Relaxed structures from a DFT study of Mg on Si's site next to Si on N's site in Si3N4 (P63/m)

They can include metastable forms, forms that only their symmetry keeps from distorting, and reference structures, such as a clean host or a free molecule. Many lattices were held, and may come from another functional. Learned potentials proposed many of the starting structures, and made any amorphous part.

A supercell with the defect (1 Mg, 47 N and 36 Si atoms, charge -2, net moment 1 μB), relaxed in HSE06:
84
Lattice="3.8027 -6.5865 -5.8122 3.8027 6.5865 -5.8122 7.6055 0 5.8122" pbc="T T T"
N 9.974 -0.214 -9.435
N 6.323 -2.191 -9.184
Si 5.422 -1.527 -7.968
Si 10.07 -1.171 -7.969
Si 7.394 2.732 -7.956
N 5.25 0.2 -7.9
Si 7.774 -2.671 -6.537
N 6.195 -1.99 -6.485
N 9.987 -0.203 -6.533
Si 5.23 1.128 -6.486
Si 9.819 1.516 -6.541
N 6.606 2.188 -6.506
N 5.15 -4.579 -5.079
Si 3.528 -3.903 -5.085
N 11.144 -2.324 -5.126
N 3.788 -2.175 -5.07
N 8.497 -2.125 -5.077
Si 5.382 -1.542 -5.055
Si 9.964 -1.189 -5.092
Si 13.949 0.004 -5.088
N 8.994 1.98 -5.083
Si 7.41 2.686 -5.067
N 4.846 4.344 -5.077
N 7.609 4.4 -5.079
Si 6.202 5.421 -5.078
N 5.263 0.18 -5.048
N 7.572 -4.398 -3.653
N 9.986 -0.205 -3.651
Si 5.974 -5.07 -3.632
N 2.736 -4.221 -3.559
Si 7.78 -2.68 -3.631
N 6.196 -1.999 -3.599
Si 5.214 1.128 -3.627
Si 12.843 1.153 -3.564
Si 9.831 1.513 -3.634
N 3.843 2.142 -3.631
N 6.606 2.159 -3.628
N 11.412 2.185 -3.598
Si 4.072 3.86 -3.567
N 5.158 -4.61 -2.171
Si 11.182 -3.868 -2.22
N 8.614 -2.166 -2.199
N 11.416 -2.162 -2.224
Si 5.405 -1.52 -2.161
Si 2.433 -1.135 -2.184
Si 10.028 -1.147 -2.198
N 5.201 0.188 -2.189
N 8.975 1.929 -2.186
Si 7.406 2.659 -2.175
N 7.634 4.369 -2.209
Si 9.24 5.039 -2.224
N 3.822 -2.15 -2.114
N 4.908 4.353 -2.121
N 10.122 4.393 -0.988
Si 9.023 -5.448 -0.791
N 7.6 -4.404 -0.76
N 10.32 -4.219 -0.796
Si 5.134 1.139 -0.758
N 6.578 2.068 -0.768
Si 11.674 3.86 -0.777
Si 7.837 -2.697 -0.736
N 6.252 -1.973 -0.735
N 2.37 -0.2 -0.716
N 9.977 -0.199 -0.73
Si 2.165 1.527 -0.719
Si 9.842 1.539 -0.736
N 11.457 2.142 -0.69
N 3.767 2.191 -0.743
N 8.625 -2.177 0.714
Si 5.401 -1.519 0.699
Si 10.017 -1.149 0.721
N 5.162 0.199 0.683
N 8.983 2.044 0.723
Si 7.275 2.617 0.706
Mg 9.225 4.312 0.727
N 6.257 -1.957 2.105
Si 5.136 1.127 2.145
Si 7.831 -2.687 2.176
N 9.982 -0.187 2.169
Si 9.826 1.549 2.192
N 6.56 2.099 2.177
N 5.167 0.176 3.548
N 8.7 -2.202 3.602
N 8.938 1.939 3.633

A supercell with the defect (1 Mg, 47 N and 36 Si atoms, charge -2, net moment 1 μB), relaxed in PBEsol:
84
Lattice="3.8027 -6.5865 -5.8122 3.8027 6.5865 -5.8122 7.6055 0 5.8122" pbc="T T T"
N 9.974 -0.201 -9.432
N 6.335 -2.186 -9.195
Si 5.425 -1.534 -7.97
Si 10.081 -1.158 -7.967
Si 7.375 2.734 -7.954
N 5.248 0.19 -7.909
Si 7.786 -2.672 -6.539
N 6.198 -2.007 -6.49
N 9.985 -0.19 -6.531
Si 5.22 1.116 -6.49
Si 9.813 1.531 -6.541
N 6.59 2.187 -6.505
N 5.143 -4.562 -5.081
Si 3.505 -3.913 -5.088
N 11.142 -2.316 -5.129
N 3.784 -2.183 -5.071
N 8.499 -2.113 -5.078
Si 5.383 -1.562 -5.054
Si 9.963 -1.174 -5.091
Si 14.04 -0.006 -5.091
N 5.261 0.163 -5.051
N 8.984 1.992 -5.084
Si 7.394 2.688 -5.066
N 4.863 4.345 -5.077
N 7.61 4.4 -5.076
Si 6.214 5.435 -5.077
N 7.572 -4.399 -3.652
N 9.986 -0.192 -3.651
Si 5.967 -5.054 -3.633
N 2.711 -4.215 -3.559
Si 7.791 -2.681 -3.63
N 6.198 -2.017 -3.597
Si 5.205 1.113 -3.629
Si 12.845 1.123 -3.592
Si 9.827 1.529 -3.636
N 3.84 2.142 -3.635
N 6.592 2.156 -3.627
N 11.419 2.176 -3.606
Si 4.091 3.858 -3.569
N 5.146 -4.6 -2.172
Si 11.164 -3.866 -2.223
N 8.625 -2.162 -2.201
N 11.417 -2.16 -2.229
Si 5.41 -1.537 -2.157
Si 2.44 -1.121 -2.183
Si 10.034 -1.135 -2.198
N 5.194 0.173 -2.19
N 8.968 1.942 -2.188
Si 7.39 2.662 -2.174
N 7.637 4.369 -2.207
Si 9.246 5.031 -2.222
N 3.82 -2.15 -2.109
N 4.927 4.348 -2.121
N 10.132 4.404 -0.97
Si 9.025 -5.477 -0.767
N 7.606 -4.415 -0.754
N 10.29 -4.207 -0.801
Si 5.126 1.125 -0.757
N 6.571 2.058 -0.768
Si 11.691 3.86 -0.774
Si 7.858 -2.708 -0.736
N 6.264 -1.989 -0.733
N 2.371 -0.186 -0.714
N 9.979 -0.186 -0.729
Si 2.159 1.543 -0.719
Si 9.835 1.553 -0.737
N 11.455 2.144 -0.69
N 3.768 2.191 -0.745
N 8.636 -2.173 0.714
Si 5.41 -1.535 0.701
Si 10.025 -1.139 0.721
N 5.155 0.184 0.684
N 8.973 2.056 0.722
Si 7.263 2.618 0.706
Mg 9.22 4.317 0.731
N 6.27 -1.97 2.111
Si 5.126 1.114 2.149
Si 7.85 -2.696 2.175
N 9.983 -0.174 2.169
Si 9.818 1.563 2.19
N 6.549 2.092 2.177
N 8.712 -2.2 3.603
N 5.157 0.163 3.556
N 8.924 1.946 3.633

A supercell with the defect (1 Mg, 47 N and 36 Si atoms, charge -2, net moment 1 μB), relaxed in RPBE:
84
Lattice="3.8027 -6.5865 -5.8122 3.8027 6.5865 -5.8122 7.6055 0 5.8122" pbc="T T T"
N 9.968 -0.203 -9.432
N 6.333 -2.18 -9.196
Si 5.426 -1.532 -7.97
Si 10.078 -1.16 -7.967
Si 7.378 2.732 -7.955
N 5.252 0.191 -7.913
Si 7.783 -2.67 -6.539
N 6.196 -2.004 -6.49
N 9.983 -0.192 -6.532
Si 5.223 1.117 -6.493
Si 9.814 1.528 -6.541
N 6.595 2.182 -6.505
N 5.144 -4.564 -5.081
Si 3.507 -3.913 -5.088
N 11.136 -2.317 -5.131
N 3.783 -2.181 -5.072
N 8.49 -2.104 -5.077
Si 5.382 -1.559 -5.055
Si 9.958 -1.174 -5.091
Si 14.053 0.001 -5.092
N 5.266 0.166 -5.053
N 8.984 1.987 -5.084
Si 7.397 2.685 -5.066
N 4.859 4.345 -5.077
N 7.61 4.399 -5.075
Si 6.211 5.432 -5.077
N 7.573 -4.398 -3.651
N 9.986 -0.193 -3.651
Si 5.968 -5.057 -3.633
N 2.713 -4.214 -3.56
Si 7.787 -2.679 -3.63
N 6.196 -2.014 -3.597
Si 5.207 1.114 -3.629
Si 12.851 1.12 -3.597
Si 9.829 1.526 -3.637
N 3.84 2.141 -3.634
N 6.597 2.151 -3.626
N 11.421 2.173 -3.611
Si 4.087 3.858 -3.57
N 5.146 -4.606 -2.172
Si 11.167 -3.867 -2.223
N 8.619 -2.158 -2.201
N 11.416 -2.16 -2.232
Si 5.409 -1.534 -2.157
Si 2.436 -1.123 -2.184
Si 10.031 -1.136 -2.198
N 5.198 0.175 -2.189
N 8.97 1.938 -2.189
Si 7.394 2.659 -2.174
N 7.637 4.368 -2.207
Si 9.246 5.033 -2.222
N 3.818 -2.15 -2.109
N 4.923 4.349 -2.121
N 10.129 4.411 -0.967
Si 9.029 -5.479 -0.761
N 7.607 -4.417 -0.751
N 10.291 -4.205 -0.801
Si 5.13 1.126 -0.756
N 6.579 2.051 -0.768
Si 11.685 3.861 -0.773
Si 7.856 -2.708 -0.736
N 6.264 -1.986 -0.733
N 2.365 -0.188 -0.714
N 9.974 -0.188 -0.73
Si 2.16 1.54 -0.719
Si 9.835 1.551 -0.737
N 11.455 2.143 -0.692
N 3.77 2.191 -0.743
N 8.632 -2.17 0.714
Si 5.41 -1.533 0.702
Si 10.022 -1.14 0.721
N 5.158 0.184 0.687
N 8.974 2.053 0.722
Si 7.268 2.617 0.706
Mg 9.212 4.341 0.732
N 6.271 -1.966 2.112
Si 7.849 -2.697 2.174
N 9.976 -0.176 2.169
Si 5.13 1.115 2.151
Si 9.817 1.56 2.19
N 6.556 2.086 2.177
N 8.706 -2.199 3.603
N 5.16 0.164 3.559
N 8.924 1.941 3.634

A supercell with the defect (1 Mg, 47 N and 36 Si atoms, charge -2, net moment 1 μB), relaxed in r2SCAN:
84
Lattice="3.8027 -6.5865 -5.8122 3.8027 6.5865 -5.8122 7.6055 0 5.8122" pbc="T T T"
N 9.972 -0.214 -9.433
N 6.319 -2.19 -9.187
Si 5.422 -1.526 -7.968
Si 10.068 -1.174 -7.969
Si 7.394 2.732 -7.957
N 5.254 0.2 -7.903
Si 7.776 -2.672 -6.533
N 6.195 -1.993 -6.485
N 9.987 -0.204 -6.534
Si 5.232 1.128 -6.488
Si 9.819 1.515 -6.544
N 6.606 2.189 -6.507
N 5.151 -4.574 -5.08
Si 3.528 -3.9 -5.086
N 11.145 -2.323 -5.126
N 3.789 -2.172 -5.07
N 8.498 -2.122 -5.075
Si 5.384 -1.539 -5.054
Si 9.965 -1.187 -5.091
Si 13.964 0.002 -5.091
N 8.993 1.98 -5.086
Si 7.409 2.683 -5.066
N 4.845 4.341 -5.077
N 7.606 4.397 -5.078
Si 6.2 5.42 -5.076
N 5.265 0.181 -5.048
N 7.574 -4.398 -3.651
N 9.989 -0.204 -3.651
Si 5.976 -5.068 -3.634
N 2.734 -4.215 -3.561
Si 7.781 -2.68 -3.629
N 6.196 -2.002 -3.598
Si 5.211 1.128 -3.625
Si 12.849 1.149 -3.572
Si 9.835 1.514 -3.638
N 3.838 2.142 -3.63
N 6.605 2.156 -3.627
N 11.416 2.185 -3.604
Si 4.069 3.861 -3.567
N 5.158 -4.61 -2.173
Si 11.181 -3.868 -2.217
N 8.615 -2.162 -2.2
N 11.415 -2.161 -2.222
Si 5.403 -1.521 -2.16
Si 2.43 -1.133 -2.182
Si 10.028 -1.143 -2.197
N 5.197 0.186 -2.189
N 8.978 1.928 -2.189
Si 7.407 2.655 -2.176
N 7.633 4.366 -2.208
Si 9.238 5.038 -2.223
N 3.82 -2.149 -2.115
N 4.907 4.349 -2.121
N 10.117 4.391 -0.985
Si 9.025 -5.452 -0.785
N 7.601 -4.404 -0.759
N 10.314 -4.211 -0.795
Si 5.135 1.135 -0.756
N 6.581 2.062 -0.768
Si 11.672 3.86 -0.778
Si 7.84 -2.695 -0.738
N 6.252 -1.975 -0.735
N 2.368 -0.199 -0.713
N 9.977 -0.196 -0.728
Si 2.165 1.528 -0.718
Si 9.844 1.54 -0.739
N 11.458 2.142 -0.694
N 3.769 2.19 -0.741
N 8.626 -2.173 0.712
Si 5.399 -1.523 0.699
Si 10.017 -1.145 0.722
N 5.16 0.195 0.685
N 8.985 2.051 0.721
Si 7.276 2.617 0.705
Mg 9.224 4.312 0.727
N 6.258 -1.959 2.106
Si 5.138 1.126 2.147
Si 7.833 -2.685 2.172
N 9.978 -0.185 2.171
Si 9.821 1.549 2.191
N 6.562 2.098 2.178
N 8.697 -2.199 3.601
N 5.167 0.174 3.55
N 8.935 1.938 3.635
